Relaxed surfaces of TaRhSi (Pnma)

Miller indices refer to the conventional cell with roughly a = 6.4 Å, b = 3.7 Å, c = 7.3 Å. A slab's termination, or an adsorbate's site, needn't be the most stable one. Unless it was free, the lattice is the bulk crystal's, which may come from another functional.

A (112) slab (20 Rh, 20 Si and 20 Ta atoms), relaxed in r2SCAN:
60
Lattice="7.3915 0 0 -3.6122 9.7337 0 0 0 25.8458" pbc="T T F"
Si -0.882 4.572 7.409
Si 2.092 2.133 7.518
Rh 0.527 6.544 7.647
Ta 4.102 3.887 8.017
Rh -2.244 9.724 8.085
Rh 4.189 1.119 8.159
Ta 2.471 8.727 8.168
Ta -0.596 2.077 8.381
Si -0.147 8.609 8.402
Si 2.764 6.099 8.451
Ta -2.104 6.675 8.523
Rh 1.339 4.094 8.57
Rh -1.154 4.424 9.888
Si 0.126 0.037 10.034
Si 4.778 2.49 10.032
Ta 2.224 1.74 10.222
Ta 0.726 6.593 10.246
Rh 3.455 7.46 10.464
Rh -1.389 8.636 10.504
Ta 1.324 9.532 10.634
Ta 3.428 4.665 10.733
Si 0.919 3.95 10.974
Rh -0.529 2.025 11.145
Si -1.834 6.369 11.132
Rh 4.309 2.256 12.291
Si 2.881 0.334 12.354
Si 2.025 7.634 12.379
Ta -1.194 4.379 12.735
Ta -3.291 9.365 12.672
Rh 1.565 5.352 12.84
Rh 4.104 6.518 13.005
Ta -0.529 7.491 13.111
Ta 1.569 2.505 13.174
Si 6.401 1.802 13.492
Si 3.644 4.236 13.466
Rh 1.36 9.614 13.555
Rh 2.419 0.111 14.701
Si 0.112 5.501 14.714
Si -2.642 7.92 14.872
Ta 2.241 7.205 15.113
Ta 4.345 2.337 15.212
Rh -0.333 3.234 15.341
Rh 2.214 4.41 15.382
Ta 7.057 0.396 15.624
Ta 4.943 5.277 15.599
Si 1.764 2.099 15.812
Si 0.891 9.38 15.813
Rh -0.569 7.446 15.957
Ta 0.381 5.195 17.323
Rh 4.33 7.776 17.276
Si 5.816 3.261 17.443
Si 2.905 5.771 17.395
Ta 2.486 0.059 17.465
Rh 5.092 1.017 17.687
Ta 3.198 3.143 17.677
Rh 0.522 2.146 17.761
Ta 1.567 7.983 17.828
Rh 5.142 5.326 18.199
Si 7.189 0.003 18.327
Si -0.84 7.298 18.436

A (210) slab (20 Rh, 20 Si and 20 Ta atoms), relaxed in r2SCAN:
60
Lattice="7.2909 0 0 0 9.8253 0 0 0 25.9896" pbc="T T F"
Si 2.761 2.401 7.405
Si 0.884 7.314 7.405
Ta 1.314 4.775 7.865
Ta 2.332 9.688 7.865
Rh 0.503 1.974 8.103
Rh 3.142 6.886 8.103
Rh 4.04 4.243 8.265
Rh 6.896 9.156 8.265
Si 6.327 3.773 8.63
Si 4.61 8.685 8.63
Ta 4.913 1.475 8.69
Ta 6.023 6.388 8.69
Si 0.852 0.394 9.939
Si 2.794 5.307 9.939
Ta 2.376 2.643 10.077
Ta 1.27 7.556 10.077
Rh 0.491 4.769 10.462
Rh 3.155 9.682 10.462
Rh 6.801 2.193 10.659
Rh 4.136 7.106 10.659
Ta 4.962 4.292 11.03
Ta 5.974 9.205 11.03
Si 4.534 1.659 11.267
Si 6.403 6.572 11.267
Si 0.914 3.239 12.304
Si 2.731 8.152 12.304
Ta 1.251 0.618 12.526
Ta 2.394 5.531 12.526
Rh 3.186 2.733 12.898
Rh 0.46 7.646 12.898
Rh 4.105 0.11 13.091
Rh 6.831 5.022 13.091
Ta 6.039 2.225 13.464
Ta 4.897 7.138 13.464
Si 4.56 4.517 13.686
Si 6.377 9.43 13.686
Si 2.757 1.184 14.722
Si 0.888 6.096 14.722
Ta 1.317 3.463 14.96
Ta 2.329 8.376 14.96
Rh 0.49 0.65 15.33
Rh 3.155 5.563 15.33
Rh 4.136 2.987 15.527
Rh 6.8 7.899 15.527
Ta 4.915 0.2 15.912
Ta 6.021 5.112 15.912
Si 6.439 2.449 16.05
Si 4.497 7.361 16.05
Ta 2.378 1.368 17.3
Ta 1.268 6.281 17.3
Si 2.681 3.983 17.36
Si 0.964 8.896 17.36
Rh 0.395 3.512 17.725
Rh 3.251 8.425 17.725
Rh 6.788 0.87 17.887
Rh 4.149 5.782 17.887
Ta 4.959 2.98 18.125
Ta 5.977 7.893 18.125
Si 4.53 0.442 18.585
Si 6.407 5.355 18.585

A (211) slab (20 Rh, 20 Si and 20 Ta atoms), relaxed in r2SCAN:
60
Lattice="8.193 0 0 -3.4096 9.2147 0 0 0 25.9354" pbc="T T F"
Rh 6.639 0.478 7.583
Si 1.275 5.363 7.925
Si 5.414 5.148 8.146
Rh -0.812 6.444 8.285
Ta 4.935 7.794 8.346
Si 4.522 1.327 8.41
Rh 2.522 0.064 8.48
Si 0.466 1.272 8.464
Ta 2.33 3.041 8.506
Ta -0.57 3.671 8.58
Ta 1.683 7.959 8.743
Rh 3.311 5.566 9.179
Rh 4.96 3.324 9.642
Ta 6.477 0.962 10.307
Si -0.508 7.674 10.26
Si 3.582 7.558 10.54
Ta 0.687 5.292 10.598
Rh -2.575 8.839 10.598
Rh 0.855 2.365 10.727
Ta 5.781 5.894 10.751
Ta 3.424 1.067 10.914
Si 2.908 3.691 10.911
Si -1.239 3.514 11.065
Rh 1.5 7.892 11.589
Rh 3.225 5.728 12.029
Si 1.263 0.892 12.602
Si 5.335 0.723 12.744
Ta 4.823 3.322 12.673
Rh 7.346 2.009 12.914
Ta -1.035 7.693 12.875
Rh -0.858 4.805 13.022
Ta 4.114 8.336 13.061
Si 1.154 6.091 13.192
Ta 1.665 3.492 13.262
Si 5.226 5.922 13.333
Rh 3.263 1.086 13.907
Rh 1.578 8.137 14.346
Si -0.466 3.3 14.87
Si 3.58 3.123 15.024
Ta 3.065 5.747 15.021
Ta 0.708 0.92 15.184
Rh 5.633 4.449 15.208
Ta 5.801 1.522 15.338
Rh -2.54 7.19 15.337
Si -0.503 8.471 15.395
Ta 0.012 5.852 15.629
Si 3.586 8.354 15.675
Rh 1.528 3.49 16.293
Rh 3.177 1.248 16.756
Ta 1.396 8.07 17.192
Ta -1.135 3.143 17.356
Ta 4.158 3.773 17.429
Si 1.966 5.487 17.525
Si 6.022 5.542 17.472
Rh 3.966 6.75 17.456
Ta -1.856 8.235 17.59
Rh 7.301 0.37 17.65
Si 1.074 1.666 17.789
Si 5.213 1.451 18.01
Rh -0.151 6.336 18.353

A (212) slab (24 Rh, 24 Si and 24 Ta atoms), relaxed in r2SCAN:
72
Lattice="9.6863 0 0 4.1984 8.8831 0 0 0 26.8762" pbc="T T F"
Si 12.765 7.858 7.435
Ta 0.55 1.098 7.902
Rh 7.435 0.908 8.071
Si 2.377 3.113 8.188
Rh 5.353 7.53 8.218
Si 6.05 5.267 8.283
Ta 3.476 5.435 8.312
Rh 3.092 0.785 8.636
Rh 10.87 7.13 8.745
Ta 4.972 2.929 8.864
Si 5.362 0.242 9.07
Si 8.533 2.515 9.319
Ta 8.029 7.01 9.409
Ta 10.195 4.629 9.556
Rh 7.24 4.267 10.059
Ta 12.975 8.627 10.118
Rh 1.102 1.904 10.216
Si 5.968 8.467 10.291
Si 12.076 6.141 10.544
Rh 3.029 3.794 10.619
Rh 6.688 1.549 10.681
Ta 5.02 5.996 10.707
Ta 3.808 1.134 11.27
Si 5.301 3.367 11.405
Si 8.614 5.535 11.516
Ta 10.062 7.768 11.461
Ta 8.85 2.85 12.085
Rh 7.171 7.364 12.076
Rh 10.814 5.005 12.263
Si 1.806 2.711 12.407
Si 7.862 0.423 12.487
Rh 12.739 7.01 12.618
Ta 0.819 0.265 12.681
Rh 6.699 4.707 12.763
Ta 3.775 4.335 13.344
Si 5.286 6.523 13.378
Ta 5.911 1.955 13.532
Si 8.599 8.649 13.498
Rh 2.988 1.582 14.113
Ta 8.867 6.024 14.195
Rh 10.832 8.162 14.259
Si 11.511 5.866 14.39
Si 7.881 3.578 14.469
Rh 8.559 1.285 14.613
Ta 10.522 3.44 14.791
Rh 6.713 7.809 14.801
Si 1.073 0.755 15.36
Ta 3.823 7.405 15.415
Si 4.385 2.922 15.471
Ta 5.878 5.156 15.606
Ta 4.666 0.293 16.169
Rh 2.998 4.741 16.195
Si 7.297 0.149 16.332
Rh 6.657 2.495 16.257
Si 7.916 6.705 16.585
Rh 8.584 4.386 16.66
Rh 2.447 2.022 16.817
Ta 10.596 6.545 16.758
Ta 9.177 1.661 17.321
Ta 5.856 8.162 17.467
Si 10.84 3.775 17.557
Si 4.325 6.048 17.806
Ta 4.715 3.361 18.012
Rh 12.701 8.042 18.131
Rh 6.594 5.504 18.24
Ta 6.21 0.854 18.564
Si 3.637 1.022 18.593
Si 7.31 3.176 18.688
Rh 8.532 7.643 18.658
Rh 11.938 5.381 18.805
Ta 9.137 5.192 18.975
Si 10.806 7.315 19.441

A (101) slab (12 Rh, 12 Si and 12 Ta atoms), relaxed in r2SCAN:
36
Lattice="3.7373 0 0 0 9.6863 0 0 0 28.5306" pbc="T T F"
Si 2.803 4.315 7.636
Rh 0.934 8.815 7.62
Rh 0.934 2.962 8.105
Ta 2.803 0.803 8.62
Si 2.803 7.761 8.605
Ta 0.934 5.825 8.731
Si 0.934 1.8 10.177
Ta 2.803 3.759 10.202
Ta 0.934 8.854 10.381
Rh 2.803 6.706 10.809
Si 0.934 5.293 11.324
Rh 2.803 1.133 11.529
Rh 0.934 3.067 12.256
Si 2.803 8.594 12.377
Rh 0.934 7.194 12.834
Ta 2.803 5.041 13.306
Ta 0.934 0.408 13.566
Si 2.803 2.392 13.602
Si 0.934 6.005 14.929
Ta 2.803 7.989 14.964
Ta 0.934 3.356 15.224
Rh 2.803 1.203 15.697
Si 0.934 9.489 16.153
Rh 2.803 5.33 16.275
Rh 0.934 7.264 17.002
Si 2.803 3.104 17.207
Rh 0.934 1.691 17.721
Ta 2.803 9.229 18.15
Ta 0.934 4.638 18.328
Si 2.803 6.597 18.354
Ta 2.803 2.572 19.799
Si 0.934 0.636 19.925
Ta 0.934 7.594 19.911
Rh 2.803 5.434 20.426
Si 0.934 4.082 20.894
Rh 2.803 9.268 20.91

A (311) slab (24 Rh, 24 Si and 24 Ta atoms), relaxed in r2SCAN:
72
Lattice="8.193 0 0 3.0786 11.8413 0 0 0 25.6519" pbc="T T F"
Ta 7.254 10.581 7.834
Rh 4.669 1.516 8.014
Si 5.115 9.029 8.036
Si 9.433 9.175 7.974
Rh 7.368 7.929 8.205
Si 1.226 3.918 8.433
Ta 5.131 6.447 8.422
Si 5.406 3.764 8.552
Rh 7.367 5.121 8.578
Ta 9.745 6.679 8.784
Rh 9.664 11.45 8.851
Ta 7.516 2.348 9.327
Ta 2.445 1.785 9.356
Rh 3.307 4.492 9.497
Si 0.485 0.078 9.844
Ta 3.083 9.222 9.78
Rh 5.583 10.697 9.822
Si 4.574 0.198 9.925
Si 7.664 6.777 10.303
Rh 5.648 8.001 10.393
Si 3.584 6.704 10.458
Ta 8.188 9.488 10.476
Rh 4.946 2.451 10.603
Ta 8.885 4.506 11.016
Ta 5.79 5.08 11.022
Rh 9.718 7.255 11.486
Si 2.863 3 11.645
Ta 6.57 0.162 11.651
Rh 0.865 1.67 11.708
Si 6.984 2.851 11.843
Si 6.033 9.642 12.08
Rh 3.94 10.778 12.127
Ta 3.394 0.435 12.2
Si 10.129 9.483 12.25
Rh 3.233 5.217 12.295
Ta 7.157 7.318 12.849
Ta 4.115 7.958 12.803
Si 9.336 5.793 13.402
Rh 8.039 10.058 13.357
Ta 4.799 2.999 13.452
Rh 7.331 4.498 13.525
Si 5.238 5.634 13.572
Si 1.209 0.583 13.809
Rh 7.328 1.764 13.944
Si 5.33 0.434 14.007
Ta 1.623 3.272 14
Rh 9.747 8.021 14.166
Ta 5.481 10.196 14.63
Ta 10.58 10.769 14.636
Rh 3.247 0.983 15.049
Ta 3.084 5.788 15.176
Si 7.688 8.572 15.194
Rh 5.623 7.275 15.259
Si 3.607 8.499 15.349
Si 3.619 3.237 15.727
Si 7.708 3.356 15.807
Rh 5.689 4.578 15.83
Ta 8.189 6.054 15.872
Rh 7.965 10.784 16.155
Ta 0.677 1.086 16.325
Ta 5.748 1.649 16.296
Rh 1.607 3.826 16.801
Ta 9.72 8.596 16.868
Rh 3.904 10.154 17.074
Si 5.866 11.512 17.1
Ta 6.141 8.829 17.23
Si 10.046 11.358 17.219
Rh 3.903 7.347 17.447
Rh 3.524 1.919 17.637
Si 6.157 6.246 17.615
Si 1.838 6.101 17.678
Ta 4.018 4.695 17.817

A (113) slab (24 Rh, 24 Si and 24 Ta atoms), relaxed in r2SCAN with the first 27 atoms held:
72
Lattice="7.3915 0 0 -1.7225 12.1131 0 0 0 26.4382" pbc="T T F"
Rh 6.852 2.566 11.225
Ta 0.695 7.164 11.332
Ta 3.446 5.2 11.403
Si 0.888 4.455 11.523
Rh 3.458 8.078 11.635
Si 3.92 10.419 11.593
Si 5.529 6.844 12.015
Rh 5.99 9.185 11.972
Si 2.891 0.695 12.084
Ta -1.389 12.063 12.204
Ta 1.362 10.099 12.276
Rh 4.319 2.584 12.382
Rh 3.24 12.104 13.166
Ta 1.556 2.625 13.344
Ta 6.197 4.589 13.272
Si 6.39 1.88 13.464
Si 2.03 7.844 13.534
Rh 1.568 5.503 13.576
Rh 4.101 6.61 13.913
Si 3.639 4.269 13.955
Si -0.721 10.233 14.025
Ta 4.113 9.488 14.145
Ta -0.528 7.524 14.217
Rh 2.429 0.009 14.323
Rh 1.35 9.529 15.107
Ta 4.307 2.014 15.213
Ta 7.058 0.05 15.285
Si 4.65 9.675 7.613
Ta 6.122 0.164 7.707
Si 2.089 3.419 7.714
Rh 1.439 1.155 7.829
Ta -0.267 10.309 7.809
Si 1.776 12.01 7.887
Rh 4.194 2.221 8.106
Si -0.832 5.863 8.15
Ta 6.822 3.177 8.507
Rh 0.598 7.838 8.532
Ta 4.092 5.023 8.558
Rh 1.326 5.157 9.174
Ta 2.648 9.863 9.283
Si 2.724 7.128 9.447
Ta 5.241 7.816 9.434
Si 0.136 0.892 9.71
Rh 5.412 10.669 9.763
Rh 0.519 11.777 10.005
Si 4.787 3.229 10.197
Si 0.073 9.409 10.162
Ta 4.93 0.49 10.266
Ta 2.227 2.512 10.276
Rh 6.224 5.161 10.472
Si 0.108 5.251 15.401
Si 2.796 11.402 15.368
Rh -0.349 2.907 15.574
Si 1.749 1.711 15.836
Rh 2.204 4.074 15.851
Si 4.871 7.661 15.933
Ta 2.188 6.91 16.136
Ta 4.941 4.877 16.198
Rh -1.133 9.581 16.35
Rh -0.455 6.858 17.016
Ta 3.428 9.544 17.093
Ta 0.774 11.544 17.059
Rh 5.096 0.259 17.447
Si 0.914 8.87 17.439
Si 5.754 2.517 17.622
Rh 0.475 1.353 17.726
Ta 3.169 2.467 17.829
Ta 0.288 4.381 17.836
Si 5.436 11.225 17.834
Rh 4.111 6.982 17.969
Si 2.744 5.07 18.16
Rh 5.184 4.53 18.666

A (103) slab (20 Rh, 20 Si and 20 Ta atoms), relaxed in r2SCAN:
60
Lattice="3.7373 0 0 0 20.4733 0 0 0 25.776" pbc="T T F"
Si 2.803 0.736 7.582
Rh 2.803 15.209 7.616
Si 2.803 17.577 7.963
Rh 0.934 6.578 8.369
Si 0.934 14.138 8.415
Ta 0.934 19.523 8.443
Ta 2.803 8.755 8.453
Ta 2.803 12.265 8.496
Ta 0.934 2.29 8.645
Rh 2.803 4.354 8.597
Si 0.934 10.499 8.88
Rh 0.934 16.606 9.087
Si 2.803 6.545 9.718
Rh 2.803 0.595 10.004
Rh 0.934 12.585 10.414
Ta 2.803 14.85 10.415
Si 2.803 2.964 10.456
Ta 0.934 8.351 10.62
Ta 2.803 18.214 10.594
Ta 0.934 4.827 10.665
Rh 2.803 10.517 10.673
Si 0.934 20.055 11.039
Rh 0.934 1.971 11.478
Si 0.934 16.458 11.458
Si 2.803 12.621 11.911
Rh 2.803 6.547 12.09
Si 2.803 8.94 12.54
Ta 0.934 10.834 12.798
Rh 0.934 18.515 12.829
Ta 2.803 0.282 12.911
Ta 0.934 14.233 12.865
Rh 2.803 16.473 12.947
Ta 2.803 3.68 12.978
Si 0.934 5.574 13.236
Rh 0.934 7.967 13.686
Si 0.934 1.894 13.865
Rh 2.803 12.544 14.298
Si 2.803 18.53 14.318
Si 2.803 14.932 14.737
Rh 0.934 3.997 15.103
Ta 2.803 9.687 15.111
Ta 2.803 6.164 15.156
Ta 0.934 16.773 15.182
Si 0.934 11.551 15.32
Rh 2.803 1.929 15.362
Ta 0.934 20.137 15.361
Rh 0.934 13.919 15.772
Si 0.934 7.97 16.057
Rh 2.803 18.382 16.689
Si 2.803 4.016 16.896
Ta 2.803 12.224 17.131
Rh 0.934 10.161 17.179
Ta 0.934 2.249 17.28
Ta 0.934 5.759 17.323
Ta 2.803 15.465 17.333
Si 2.803 0.376 17.361
Rh 2.803 7.936 17.407
Si 0.934 17.411 17.813
Si 0.934 13.778 18.194
Rh 0.934 19.779 18.16

A (201) slab (16 Rh, 16 Si and 16 Ta atoms), relaxed in r2SCAN:
48
Lattice="3.7373 0 0 0 15.9153 0 0 0 25.7249" pbc="T T F"
Si 0.934 1.997 7.466
Rh 2.803 3.531 7.549
Rh 0.934 15.541 7.782
Ta 0.934 5.574 7.911
Si 0.934 8.256 8.081
Ta 0.934 12.372 8.232
Si 2.803 14.225 8.495
Ta 2.803 10.122 8.903
Rh 2.803 7.208 9.218
Ta 2.803 1.042 9.251
Si 2.803 4.778 9.546
Rh 0.934 3.262 9.557
Rh 2.803 12.636 10.409
Si 0.934 11.138 10.471
Ta 0.934 14.806 10.491
Rh 0.934 8.75 10.579
Si 0.934 1.478 11.143
Ta 0.934 5.846 11.053
Si 2.803 7.733 11.633
Ta 2.803 3.387 11.778
Rh 2.803 0.474 12.202
Ta 2.803 10.323 12.227
Si 2.803 14.014 12.379
Rh 0.934 12.507 12.46
Si 0.934 4.457 13.345
Rh 2.803 5.963 13.265
Rh 0.934 2.081 13.523
Ta 0.934 8.148 13.498
Ta 0.934 15.083 13.947
Si 0.934 10.738 14.092
Si 2.803 1.077 14.582
Ta 2.803 12.624 14.672
Rh 2.803 9.72 15.146
Ta 2.803 3.665 15.233
Rh 0.934 5.834 15.316
Si 2.803 7.332 15.253
Si 0.934 13.693 16.178
Rh 2.803 15.208 16.168
Ta 0.934 1.514 16.474
Rh 0.934 11.263 16.507
Ta 0.934 8.349 16.822
Si 0.934 4.246 17.23
Ta 2.803 6.098 17.493
Si 2.803 10.215 17.644
Ta 2.803 12.897 17.814
Rh 2.803 2.93 17.943
Rh 0.934 14.939 18.176
Si 2.803 0.558 18.259

A (302) slab (24 Rh, 24 Si and 24 Ta atoms), relaxed in r2SCAN:
72
Lattice="3.7373 0 0 0 25.3197 0 0 0 26.6355" pbc="T T F"
Rh 0.934 24.892 7.794
Ta 0.934 21.698 8.399
Si 2.803 23.525 8.454
Rh 2.803 12.765 8.596
Si 0.934 17.542 8.649
Si 2.803 4.518 8.725
Si 0.934 11.2 8.704
Ta 0.934 14.843 8.727
Rh 0.934 3.091 8.943
Ta 2.803 0.921 9.081
Rh 0.934 8.843 9.31
Ta 2.803 19.5 9.269
Rh 2.803 16.637 9.88
Ta 0.934 5.781 10.076
Si 2.803 7.744 10.243
Si 2.803 14.247 10.435
Rh 2.803 22.166 10.532
Ta 0.934 24.313 10.469
Ta 2.803 10.488 10.578
Rh 0.934 12.736 10.608
Si 0.934 20.67 10.742
Si 0.934 1.612 10.808
Rh 0.934 18.309 11.079
Ta 2.803 3.527 11.163
Ta 0.934 15.473 11.822
Rh 2.803 0.711 12.009
Ta 0.934 8.477 12.124
Si 2.803 17.403 12.231
Rh 2.803 6.294 12.265
Si 0.934 11.129 12.375
Si 2.803 23.697 12.413
Si 0.934 4.827 12.563
Ta 2.803 20.035 12.581
Rh 0.934 22.221 12.596
Ta 2.803 13.101 12.795
Rh 0.934 2.489 13.072
Rh 2.803 10.234 13.563
Ta 0.934 24.942 13.841
Rh 2.803 15.822 14.04
Si 2.803 7.896 14.073
Ta 0.934 18.008 14.054
Si 0.934 14.346 14.223
Si 2.803 1.594 14.261
Rh 0.934 6.429 14.371
Si 0.934 20.639 14.404
Ta 2.803 4.246 14.511
Rh 0.934 12.012 14.626
Ta 2.803 22.57 14.814
Ta 0.934 9.196 15.473
Rh 2.803 19.733 15.556
Si 2.803 11.11 15.828
Si 2.803 17.372 15.894
Rh 2.803 25.306 16.028
Ta 0.934 2.234 16.057
Rh 0.934 15.876 16.104
Ta 2.803 13.729 16.166
Si 0.934 23.795 16.201
Si 0.934 4.979 16.393
Ta 2.803 6.942 16.559
Rh 0.934 21.405 16.756
Rh 2.803 3.879 17.325
Ta 0.934 18.542 17.366
Ta 0.934 11.802 17.555
Rh 2.803 9.632 17.693
Si 2.803 1.523 17.931
Si 0.934 8.205 17.91
Ta 2.803 23.2 17.908
Si 2.803 20.5 17.986
Rh 0.934 25.278 18.039
Si 0.934 14.518 18.182
Ta 2.803 16.345 18.236
Rh 2.803 13.15 18.841

A (121) slab (24 Rh, 24 Si and 24 Ta atoms), relaxed in r2SCAN:
72
Lattice="9.6863 0 0 -1.2895 10.3019 0 0 0 24.8484" pbc="T T F"
Si 2.404 2.896 7.452
Rh 1.801 7.459 7.786
Ta 4.462 8.337 7.754
Si 8.583 1.502 7.88
Ta 4.954 2.619 7.863
Si -0.103 5.821 8.147
Rh 7.394 6.771 8.051
Rh 1.157 0.962 8.164
Rh 6.607 0.299 8.358
Si 6.065 4.801 8.482
Ta 3.395 4.94 8.742
Ta 2.517 9.899 8.839
Si 6.727 8.739 9.087
Ta 0.488 3.443 9.205
Ta -0.349 8.312 9.336
Rh 7.264 2.833 9.41
Rh 3.102 2.213 9.717
Si 3.062 7.454 9.709
Rh 5.324 6.701 9.839
Si 5.346 1.362 10.069
Rh 1.194 6.091 10.176
Ta 7.971 5.474 10.339
Si 1.762 0.321 10.379
Ta 8.818 0.546 10.383
Ta 4.639 9.251 10.912
Ta 5.061 3.95 10.959
Si 2.411 4.159 10.975
Rh 1.685 8.667 11.203
Si 8.604 3.084 11.372
Rh 7.241 8.08 11.405
Rh 1.125 2.223 11.68
Si -0.24 7.215 11.756
Rh 6.713 1.646 11.913
Si 6.018 6.145 12.121
Ta 3.385 6.386 12.131
Ta 3.776 0.99 12.188
Ta 0.422 4.838 12.66
Ta -0.476 9.745 12.717
Si 6.577 9.986 12.727
Rh 7.172 4.183 12.935
Si 3.149 8.915 13.093
Rh 3.073 3.606 13.168
Rh 5.354 8.051 13.444
Si 5.28 2.744 13.476
Rh 1.224 7.463 13.645
Si 1.787 1.67 13.873
Ta 8.823 1.878 13.889
Ta 7.957 6.879 13.936
Ta 5.914 0.355 14.51
Ta 5.067 5.283 14.466
Si 2.436 5.508 14.47
Rh 1.715 10.04 14.672
Si 8.539 4.466 14.779
Rh 7.271 9.43 15.009
Rh 1.096 3.616 15.131
Si -0.153 8.677 15.139
Rh 6.621 2.996 15.438
Ta 3.258 7.819 15.513
Ta 3.71 2.386 15.643
Si 5.868 7.392 15.761
Ta 0.391 6.232 16.009
Ta 0.803 0.889 16.106
Si 7.819 1.028 16.367
Rh 7.277 5.53 16.49
Si 4.301 0.008 16.702
Rh 3.041 4.866 16.684
Rh 5.202 9.36 16.798
Ta 8.931 3.21 16.985
Si 5.302 4.327 16.969
Ta 8.133 7.793 17.094
Rh 1.108 8.672 17.063
Si 1.795 2.933 17.397

A (310) slab (24 Rh, 24 Si and 24 Ta atoms), relaxed in r2SCAN:
72
Lattice="7.2909 0 0 0 12.8986 0 0 0 26.6305" pbc="T T F"
Si 0.824 9.338 7.552
Ta 2.304 11.531 7.877
Rh 7.007 11.347 8.175
Rh 3.16 9.233 8.403
Si 2.78 4.769 8.559
Ta 1.344 7.103 8.617
Si 4.739 11.144 8.715
Rh 4.055 6.709 9.099
Ta 6.003 8.847 9.103
Si 0.826 0.179 9.406
Rh 0.524 4.491 9.352
Ta 2.337 2.422 9.49
Si 6.337 6.325 9.563
Rh 6.828 2.039 10.029
Ta 4.896 4.116 10.028
Rh 3.19 12.56 10.047
Ta 1.226 10.346 10.206
Si 4.574 1.553 10.453
Si 2.799 8.109 10.537
Ta 6.037 12.192 10.834
Rh 4.118 10.029 10.865
Ta 2.387 5.531 11.176
Rh 0.511 7.673 11.157
Si 0.876 3.302 11.472
Si 6.396 9.606 11.571
Rh 6.816 5.196 11.839
Ta 4.96 7.323 11.808
Ta 1.25 0.698 12.024
Rh 3.164 2.872 12.053
Si 2.73 11.362 12.245
Si 4.55 4.796 12.531
Rh 4.093 0.346 12.676
Ta 5.97 2.473 12.668
Ta 2.401 8.818 13.037
Rh 0.469 10.968 12.962
Si 0.928 6.534 13.247
Si 6.363 12.862 13.383
Ta 4.89 10.577 13.594
Rh 6.822 8.428 13.668
Ta 1.321 4.024 13.962
Rh 3.198 6.152 13.955
Si 2.741 1.702 14.1
Si 4.56 8.034 14.385
Rh 4.127 3.626 14.578
Ta 6.041 5.799 14.607
Rh 0.475 1.301 14.792
Ta 2.331 12.073 14.823
Si 0.895 9.789 15.06
Si 6.415 3.195 15.158
Ta 4.904 0.967 15.455
Rh 6.78 11.723 15.474
Ta 1.254 7.204 15.796
Rh 3.173 9.367 15.766
Si 4.491 11.287 16.094
Si 2.717 4.945 16.178
Ta 6.065 9.05 16.425
Ta 2.395 2.381 16.603
Rh 0.463 4.458 16.602
Rh 4.101 6.836 16.584
Si 0.954 0.172 17.067
Ta 4.954 4.075 17.141
Si 6.465 6.318 17.225
Rh 6.767 2.006 17.279
Ta 1.288 10.549 17.528
Rh 3.236 12.687 17.531
Si 2.552 8.252 17.916
Ta 5.947 12.293 18.013
Si 4.511 1.728 18.071
Rh 4.131 10.162 18.227
Rh 0.284 8.049 18.456
Ta 4.987 7.865 18.754
Si 6.467 10.058 19.078

A (104) slab (24 Rh, 24 Si and 24 Ta atoms), relaxed in r2SCAN:
72
Lattice="3.7373 0 0 0 26.5297 0 0 0 24.833" pbc="T T F"
Si 0.934 25.94 7.477
Si 2.803 12.395 7.694
Ta 2.803 24.097 7.667
Ta 2.803 20.516 7.88
Rh 0.934 1.884 8.008
Rh 0.934 18.337 7.974
Si 0.934 22.307 8.163
Rh 2.803 6.314 8.344
Si 2.803 8.788 8.422
Rh 2.803 16.127 8.381
Ta 0.934 14.053 8.601
Ta 0.934 10.789 8.709
Ta 2.803 3.492 9.12
Ta 2.803 0.186 9.274
Si 0.934 5.506 9.343
Si 2.803 18.41 9.319
Rh 0.934 7.954 9.622
Rh 0.934 24.482 9.56
Rh 2.803 22.462 9.925
Rh 2.803 12.478 10.113
Ta 0.934 20.294 10.07
Si 0.934 1.88 10.277
Si 2.803 14.891 10.34
Ta 0.934 16.772 10.399
Ta 2.803 9.679 10.982
Si 2.803 24.658 11.016
Ta 2.803 6.336 11.203
Si 0.934 11.563 11.239
Rh 0.934 4.101 11.274
Rh 0.934 13.991 11.441
Rh 2.803 2.079 11.65
Rh 2.803 18.625 11.678
Ta 0.934 26.333 11.819
Si 2.803 21.049 11.933
Si 0.934 8.029 12.026
Ta 0.934 22.951 12.048
Si 2.803 4.234 12.807
Ta 2.803 15.841 12.785
Si 0.934 17.744 12.9
Ta 2.803 12.46 13.014
Rh 0.934 10.183 13.182
Rh 0.934 20.168 13.155
Rh 2.803 24.801 13.392
Si 2.803 0.7 13.594
Ta 0.934 5.927 13.63
Rh 2.803 8.162 13.559
Si 0.934 14.135 13.817
Ta 0.934 2.584 13.85
Ta 2.803 22.021 14.434
Si 0.934 23.902 14.493
Si 2.803 10.383 14.556
Rh 0.934 26.315 14.72
Ta 2.803 18.499 14.763
Rh 0.934 16.331 14.908
Rh 2.803 4.309 15.211
Rh 2.803 14.311 15.273
Si 2.803 6.757 15.49
Si 0.934 20.383 15.514
Ta 0.934 12.077 15.559
Ta 0.934 8.771 15.713
Ta 2.803 1.474 16.124
Ta 2.803 24.739 16.232
Si 0.934 3.475 16.411
Rh 0.934 5.949 16.489
Rh 0.934 22.666 16.452
Si 2.803 16.485 16.67
Rh 2.803 10.379 16.825
Rh 2.803 20.456 16.859
Ta 0.934 18.276 16.953
Si 0.934 26.398 17.139
Ta 0.934 14.696 17.166
Si 2.803 12.853 17.356
